Relaxed surfaces of HfSe6Ga4 (R-3m)

Miller indices refer to the conventional cell with roughly a = 3.8 Å, c = 66.7 Å. A slab's termination, or an adsorbate's site, needn't be the most stable one. Unless it was free, the lattice is the bulk crystal's, which may come from another functional.

A (0001) slab (4 Ga, 1 Hf and 6 Se atoms), relaxed in r2SCAN+D4:
11
Lattice="3.7576 0 0 -1.8788 3.2542 0 0 0 34.2729" pbc="T T F"
Se 0 0 7.5
Ga 1.879 1.085 8.654
Ga 1.879 1.085 11.085
Se 0 0 12.24
Se 1.879 1.085 15.58
Hf 0 0 17.136
Se 0 2.169 18.693
Se 0 0 22.033
Ga 0 2.169 23.188
Ga 0 2.169 25.619
Se 0 0 26.773
